Relaxed point defects in TaTe4 (P4/ncc)

Each is one defect in a periodic cell, named by the atoms that it adds and removes. Nearby atoms may have rearranged, and its site needn't be the most stable one. Unless it was free, the lattice is the bulk crystal's, which may come from another functional.

One interstitial Be atom (BeTa24Te96), relaxed in r2SCAN+rVV10 with the lattice free:
121
Lattice="-9.2553 -9.3033 -0.0148 -9.2982 9.3467 0.055 -0.021 27.8987 -20.5557" pbc="T T T"
Te -10.735 23.399 -20.476
Te -4.556 24.713 -20.523
Te -13.825 24.762 -20.468
Te -9.405 26.5 -20.5
Te -12.479 27.828 -20.489
Te -9.461 35.814 -20.474
Te -10.771 32.721 -20.436
Ta -6.977 20.938 -19.157
Ta -6.978 30.294 -19.115
Ta -11.607 25.624 -18.802
Ta -2.352 25.596 -18.837
Te -9.34 15.5 -17.201
Te -10.82 18.552 -17.197
Te -3.128 23.336 -17.179
Te -12.392 23.359 -17.157
Te -9.349 24.822 -17.16
Te -4.603 26.395 -17.178
Te -10.827 27.884 -17.153
Te -7.869 18.953 -17.139
Te -4.979 20.04 -17.141
Te -14.244 20.063 -17.123
Te -8.961 21.845 -17.128
Te -6.079 22.926 -17.135
Te -15.345 22.961 -17.1
Te -13.869 26.421 -17.149
Te -7.876 28.287 -17.117
Te -8.976 31.177 -17.095
Ta -11.595 16.29 -15.724
Ta -11.608 25.617 -15.689
Ta -6.966 20.936 -15.109
Ta -16.237 20.96 -15.096
Te -9.198 10.815 -13.684
Te -7.729 13.872 -13.675
Te -10.684 14.294 -13.7
Te -13.573 15.39 -13.692
Te -4.297 15.365 -13.719
Te -9.602 17.179 -13.694
Te -12.492 18.278 -13.688
Te -3.216 18.255 -13.708
Te -10.703 23.612 -13.675
Te -9.62 26.503 -13.666
Te -15.446 18.692 -13.638
Te -6.17 18.673 -13.641
Te -9.217 20.139 -13.628
Te -13.977 21.748 -13.625
Te -4.704 21.727 -13.64
Te -7.752 23.194 -13.633
Ta -6.938 11.603 -12.035
Ta -6.954 20.931 -11.978
Ta -2.305 16.249 -11.705
Ta -11.583 16.286 -11.67
Te -7.799 9.387 -10.357
Te -4.73 10.725 -10.353
Te -9.15 12.481 -10.357
Te -14.006 10.768 -10.31
Te -15.35 13.844 -10.323
Te -6.072 13.811 -10.35
Te -7.805 18.734 -10.278
Te -9.16 21.801 -10.293
Te -9.334 6.082 -10.247
Te -10.706 9.158 -10.24
Te -3.152 14.019 -10.243
Te -12.432 14.066 -10.194
Te -9.368 15.421 -10.188
Te -13.805 17.14 -10.195
Te -4.508 17.11 -10.205
Te -10.729 18.497 -10.184
Ta -6.946 11.599 -8.873
Ta -16.214 11.653 -8.821
Ta -11.543 6.919 -8.569
Ta -11.591 16.283 -8.514
Te -7.852 4.335 -6.89
Te -10.782 4.651 -6.918
Te -13.801 6.09 -6.934
Te -4.565 6.14 -6.928
Te -9.314 7.76 -6.891
Te -12.274 9.176 -6.924
Te -3.1 9.199 -6.934
Te -15.164 9.453 -6.865
Te -8.941 10.758 -6.857
Te -4.977 12.446 -6.853
Te -7.869 13.623 -6.856
Te -10.814 14.025 -6.854
Te -8.841 1.434 -6.83
Te -6.056 9.608 -6.834
Te -14.231 12.522 -6.817
Te -9.343 17.105 -6.836
Ta -2.324 6.945 -5.461
Ta -11.573 6.899 -5.432
Ta -6.915 2.497 -4.775
Ta -6.991 11.655 -4.814
Be -15.046 9.455 -4.463
Te -13.621 7.744 -3.561
Te -10.879 -0.37 -3.462
Te -9.572 -3.233 -3.432
Te -9.218 3.204 -3.366
Te -15.385 4.604 -3.374
Te -6.206 4.82 -3.355
Te -12.408 4.864 -3.381
Te -3.243 5.057 -3.396
Te -9.585 6.112 -3.391
Te -4.346 7.973 -3.421
Te -10.837 8.969 -3.432
Te -9.255 12.475 -3.354
Te -7.798 0.216 -3.31
Te -14.006 1.625 -3.346
Te -4.633 1.843 -3.33
Te -7.832 9.432 -3.333
Ta -16.261 2.387 -1.7
Ta -6.937 2.481 -1.707
Ta -11.597 -2.298 -1.405
Ta -11.629 6.987 -1.406
Te -9.178 -7.799 -0.079
Te -7.803 -4.729 -0.08
Te -6.097 0.196 -0.075
Te -3.189 -0.113 0.003
Te -15.394 0.17 -0.033
Te -9.167 1.548 -0.046
Te -14.038 3.237 -0.02
Te -4.723 3.265 0.001
Te -7.829 4.641 0.003
